Relaxed structures: amorphous Si64B36 oxynitride with 14% N

A learned potential made each cell by melting and quenching, and DFT then relaxed it at 0 K.

A cell of the glass, with its volume free (B13N9O54Si24), relaxed in r2SCAN+rVV10:
100
Lattice="11.1084 0 0 0 11.1084 0 0 0 11.1084" pbc="T T T"
B 10.511 4.061 0.03
O 6.683 4.546 0.187
O 1.741 7.571 0.176
O 8.246 8.645 0.41
B 7.018 8.09 0.452
N 9.069 0.815 0.835
Si 9.774 8.639 0.868
O 9.889 3.796 1.232
O 3.987 6.679 1.327
O 10.112 7.186 1.447
O 6.254 8.166 1.583
B 9.503 10.999 1.605
N 2.305 2.858 1.687
Si 6.358 4.286 1.772
O 5.068 3.375 1.865
Si 5.26 7.065 2.243
N 9.929 9.806 2.163
Si 3.761 2.554 2.426
O 4.35 0.987 2.486
O 7.653 3.66 2.515
O 6.105 5.725 2.504
Si 9.211 4.047 2.7
B 9.998 6.797 2.762
B 1.949 3.395 2.93
O 9.347 5.648 3.015
B 5.385 0.681 3.293
O 0.807 4.094 3.313
O 5.734 10.463 3.594
N 4.602 7.778 3.668
Si 10.584 9.343 3.701
N 10.56 7.631 3.821
O 0.974 9.912 3.774
O 6.067 1.723 3.88
N 3.084 3.208 3.949
O 3.241 10.019 3.926
B 3.331 7.261 3.982
N 9.811 3.46 4.286
B 11.053 4.259 4.33
N 2.147 6.906 4.262
Si 4.693 9.426 4.254
B 2.061 9.999 4.566
Si 0.589 6.82 4.874
O 9.803 10.117 4.897
O 0.065 5.313 5.196
Si 6.155 2.277 5.388
Si 3.285 2.983 5.594
O 7.399 3.272 5.591
Si 8.981 2.942 5.714
O 8.966 1.304 5.778
O 4.882 3.081 5.939
O 4.868 9.353 5.871
Si 10.032 0.147 6.02
O 2.936 1.427 6.008
O 2.011 10.115 5.951
O 0.337 0.915 6.128
O 6.335 0.838 6.155
O 0.574 7.595 6.308
Si 1.817 0.483 6.629
O 2.463 3.892 6.678
O 3.132 7.681 7.098
O 9.477 3.4 7.237
B 6.348 0.265 7.331
Si 4.276 8.781 7.264
O 7.097 10.105 7.424
Si 1.606 7.288 7.511
O 9.811 10.495 7.462
B 6.906 8.676 7.837
B 2.004 4.42 7.854
O 1.616 5.74 7.901
N 5.679 8.046 7.981
O 1.888 0.471 8.244
O 8.184 8.339 8.223
Si 8.617 9.925 8.314
O 3.848 9.957 8.273
O 5.883 0.76 8.454
Si 8.933 3.359 8.792
O 7.487 4.082 8.797
O 1.099 8.179 8.756
O 1.841 3.728 9.036
O 5.42 5.523 9.134
O 8.679 1.841 9.326
Si 2.932 10.866 9.265
Si 5.412 7.097 9.394
O 5.221 2.995 9.702
O 8.346 10.53 9.737
Si 5.371 1.406 9.846
Si 6.214 4.27 9.767
O 9.857 4.039 9.915
O 3.954 7.507 9.963
O 3.932 0.725 10.097
B 1.764 4.409 10.256
Si 1.15 8.696 10.279
O 2.077 10.017 10.335
O 6.569 7.47 10.44
Si 8.195 0.859 10.536
O 2.832 5.216 10.576
O 10.735 9.021 10.737
O 6.597 1.076 10.864
O 0.703 4.442 11.1
Si 3.091 6.698 11.104

A cell of the glass, with its volume free (B13N9O54Si24), relaxed in r2SCAN+rVV10:
100
Lattice="10.999 0 0 0 10.999 0 0 0 10.999" pbc="T T T"
O 5.509 1.638 0.138
O 5.3 4.304 0.148
N 0.916 7.445 0.504
O 0.769 9.897 0.684
Si 1.098 0.539 0.84
O 2.166 5.38 0.942
O 7.989 1.277 0.962
Si 5.082 2.949 1.006
B 0.252 8.749 1.063
O 2.688 0.565 1.256
O 3.512 2.796 1.302
O 9.854 5.766 1.378
B 1.506 6.396 1.54
O 10.14 8.452 1.788
N 0.25 1.372 1.961
B 3.127 1.641 1.964
B 9.084 4.972 2.078
O 5.964 3.007 2.33
O 6.566 10.551 2.289
Si 7.888 0.539 2.417
B 9.15 9.172 2.455
N 8.332 4.246 2.786
O 1.136 6.483 2.816
O 8.007 8.465 2.783
N 9.249 10.56 2.766
Si 10.715 0.477 3.217
O 5.407 8.194 3.19
O 3.365 1.623 3.303
Si 6.625 9.245 3.25
Si 7.192 3.187 3.377
N 7.783 1.624 3.739
O 0.715 10.273 3.786
O 3.329 6.916 3.9
Si 1.792 6.713 4.287
Si 4.759 7.375 4.442
O 4.161 4.105 4.489
O 10.282 1.268 4.605
Si 3.662 2.521 4.601
O 6.492 3.792 4.705
B 5.435 4.651 4.695
O 6.571 9.824 4.772
N 5.762 6.071 4.915
O 1.077 7.977 4.967
Si 8.754 1.294 5.141
Si 1.107 9.585 5.169
O 1.67 5.489 5.314
O 4.832 1.753 5.421
O 2.277 2.364 5.455
O 10.463 4.199 5.733
O 2.594 10.001 5.654
O 7.88 7.938 5.779
O 4.556 8.292 5.764
O 8.51 10.861 5.924
Si 7.068 6.517 6.013
Si 7.531 9.555 6.054
O 8.524 2.54 6.188
O 8.106 5.296 6.165
O 0.134 9.961 6.412
Si 9.051 4.028 6.516
Si 0.758 4.846 6.459
Si 3.776 9.428 6.584
Si 4.793 1.265 6.948
O 4.702 10.665 6.983
Si 2.035 2.249 7.065
O 1.523 3.768 7.41
O 6.269 6.77 7.405
O 0.189 5.948 7.533
B 0.276 10.802 7.453
O 7.001 9.582 7.576
N 0.952 1.089 7.682
O 6.183 1.582 7.707
O 3.514 1.941 7.7
O 3.246 8.836 8.008
O 9.352 4.199 8.132
B 6.421 2.553 8.626
O 5.59 3.647 8.603
B 6.108 6.309 8.653
Si 10.298 5.354 8.767
O 10.866 10.519 8.768
B 0.636 0.666 9.08
O 4.865 6.011 9.134
Si 6.698 9.447 9.154
B 3.817 8.823 9.253
O 7.21 6.114 9.446
O 5.16 8.977 9.463
O 7.394 2.367 9.574
O 2.27 6.561 9.633
B 8.156 7.08 9.633
O 3.116 4.119 9.722
Si 4.708 4.494 9.66
N 9.533 6.624 9.71
O 7.787 8.38 9.741
O 6.982 10.783 9.98
N 0.291 4.924 10.135
O 1.016 1.104 10.277
Si 1.973 5.082 10.298
O 2.918 8.679 10.334
B 2.063 7.641 10.408
Si 7.014 1.224 10.677
Si 10.543 6.238 10.996

A cell of the glass, with its volume free (B14N8O55Si23), relaxed in r2SCAN+rVV10:
100
Lattice="11.2812 0 0 0 11.2812 0 0 0 11.2812" pbc="T T T"
O 4.31 5.436 0.044
Si 5.385 4.184 0.147
B 3.174 2.133 0.573
O 9.618 2.694 0.64
N 4.416 2.889 0.702
O 5.239 10.276 0.752
B 10.684 1.903 0.933
O 1.184 8.273 1.215
Si 11.161 7.314 1.284
N 6.31 4.612 1.537
N 1.495 11.01 1.49
N 2.463 2.304 1.87
O 9.918 8.222 1.859
O 11.101 1.738 2.22
Si 1.748 9.458 2.175
O 0.135 6.01 2.25
Si 4.706 10.012 2.26
Si 3.844 3.166 2.36
O 3.348 9.13 2.353
Si 1.335 1.159 2.512
Si 5.327 5.455 2.722
O 4.267 0.18 2.796
B 6.968 4.117 2.761
O 3.854 4.757 2.776
O 5.261 7.051 2.839
O 7.781 3.067 3.013
N 6.083 9.552 3.186
Si 9.141 8.55 3.264
O 7.871 7.527 3.37
O 8.495 10.065 3.353
B 7.182 10.527 3.401
O 4.744 2.517 3.559
O 0.891 9.306 3.583
N 6.824 0.621 3.71
Si 6.333 7.939 3.677
O 6.434 4.893 3.812
Si 0.401 5.743 3.833
Si 5.133 0.982 3.881
N 1.565 0.816 4.1
O 1.196 4.387 4.214
B 0.357 8.211 4.228
Si 7.68 2.015 4.256
O 1.158 7.088 4.394
N 10.21 8.099 4.551
O 10.27 5.651 4.669
O 9.137 1.673 4.813
B 1.901 0.279 5.189
B 9.785 6.813 5.221
O 6.122 7.772 5.285
O 4.677 0.528 5.358
O 6.709 2.638 5.428
O 11.209 2.467 5.531
Si 1.065 3.574 5.623
B 9.986 1.981 5.832
O 4.303 9.222 5.752
O 2.517 2.925 6.003
B 5.502 8.635 6.12
O 9 6.726 6.335
Si 3.994 10.721 6.303
O 2.373 11.01 6.286
O 0.694 4.582 6.842
Si 6.096 2.988 6.887
O 9.63 1.773 7.14
O 4.553 2.546 7.113
B 3.349 3.193 7.068
O 6.047 4.57 7.258
O 6.095 8.981 7.314
O 8.946 4.233 7.518
Si 8.904 5.859 7.709
O 1.977 6.594 7.802
O 4.604 10.798 7.797
O 7.133 2.29 7.923
Si 8.7 2.71 8.068
O 2.956 4.07 8.064
Si 1.624 5.03 8.087
B 5.573 9.899 8.197
O 7.561 6.161 8.573
O 10.155 6.341 8.618
O 1.99 8.835 8.564
Si 6.192 5.306 8.695
B 2.238 7.513 8.766
O 4.967 6.338 8.922
O 0.838 4.903 9.505
O 5.946 9.877 9.501
O 9.072 2.484 9.617
B 2.218 9.742 9.577
O 6.174 4.251 9.978
Si 10.733 5.649 9.962
O 2.723 7.094 9.988
O 1.219 10.582 9.955
O 3.407 9.825 10.225
Si 4.241 6.685 10.336
O 9.691 4.576 10.536
B 9.458 3.237 10.677
Si 4.915 9.495 10.683
O 2.713 1.314 10.868
O 5.017 7.92 11.022
O 10.931 6.795 11.067
Si 1.392 0.362 11.168
O 0.092 1.339 11.153

A cell of the glass, with its volume free (B13N9O52Si23), relaxed in r2SCAN+rVV10:
97
Lattice="10.9419 0 0 0 10.9419 0 0 0 10.9419" pbc="T T T"
Si 9.902 5.888 0.005
B 5.679 7.296 0.037
O 10.546 1.301 0.072
Si 3.024 3.652 0.092
O 9.704 7.455 0.142
Si 4.18 9.598 0.22
O 10.812 9.739 0.182
O 5.725 5.983 0.432
O 3.409 2.291 0.823
N 5.076 8.306 0.902
Si 0.101 0.126 1.053
N 3.369 4.924 1.315
O 1.643 0.423 1.367
O 10.415 5.309 1.413
O 4.121 10.751 1.364
Si 3.079 1.001 1.737
Si 5.081 5.285 1.743
B 2.524 5.761 1.92
O 5.89 3.954 2.049
O 7.324 10.405 2.087
N 1.646 6.597 2.486
O 10.307 10.874 2.475
O 7.055 1.837 2.634
Si 4.785 8.049 2.588
Si 0.141 5.657 2.839
B 1.895 8.031 2.879
O 3.219 8.467 2.926
B 7.181 0.54 2.962
N 5.081 6.383 3.03
O 0.813 8.785 3.142
O 3.195 1.439 3.28
Si 6.435 3.14 3.348
O 0.642 4.224 3.39
Si 7.485 9.506 3.499
N 6.198 8.367 3.59
O 9.014 9.001 3.715
Si 10.499 9.75 3.653
O 10.142 6.508 3.814
B 6.244 6.914 3.8
O 7.548 3.959 4.169
O 7.192 0.023 4.263
O 5.2 2.811 4.316
Si 3.651 2.387 4.515
O 7.189 6.298 4.53
O 2.784 3.735 4.695
B 7.901 5.134 4.782
Si 1.216 4.193 4.965
N 0.003 10.417 5.096
Si 10.294 6.19 5.477
O 8.964 5.182 5.621
O 0.543 2.866 5.679
N 0.855 5.589 5.743
O 3.56 1.487 5.862
B 0.364 0.194 6.073
O 9.949 7.554 6.327
O 8.461 9.812 6.852
B 0.602 2.445 6.954
N 0.765 0.999 7.137
O 5.079 7.449 7.349
Si 8.927 8.277 7.317
Si 4.002 1.826 7.375
O 4.346 3.409 7.438
O 7.698 7.231 7.581
O 5.279 0.941 7.795
B 3.82 7.167 7.838
B 1.737 0.555 8.121
O 0.584 3.283 8.051
O 2.999 8.208 8.096
O 3.485 5.875 8.188
Si 6.302 6.884 8.271
O 2.797 1.4 8.396
O 6.012 5.275 8.407
Si 8.619 10.395 8.404
Si 4.515 4.634 8.472
O 1.616 10.295 8.709
N 9.402 8.944 8.848
O 9.424 0.771 8.909
O 7.123 10.476 8.972
Si 5.741 0.28 9.192
Si 2.086 8.847 9.245
Si 0.238 3.852 9.502
O 0.8 7.926 9.498
O 10.89 5.432 9.727
O 6.139 7.604 9.732
O 4.682 10.16 9.743
O 9.637 3.246 9.848
O 4.099 4.01 9.907
O 7.251 3.319 10.118
Si 10.395 8.563 10.13
B 9.412 1.308 10.219
B 8.448 3.942 10.168
O 5.888 1.436 10.32
B 7.108 2.011 10.481
O 1.494 3.583 10.517
O 8.469 5.226 10.583
O 2.749 8.965 10.73
O 8.201 1.319 10.883
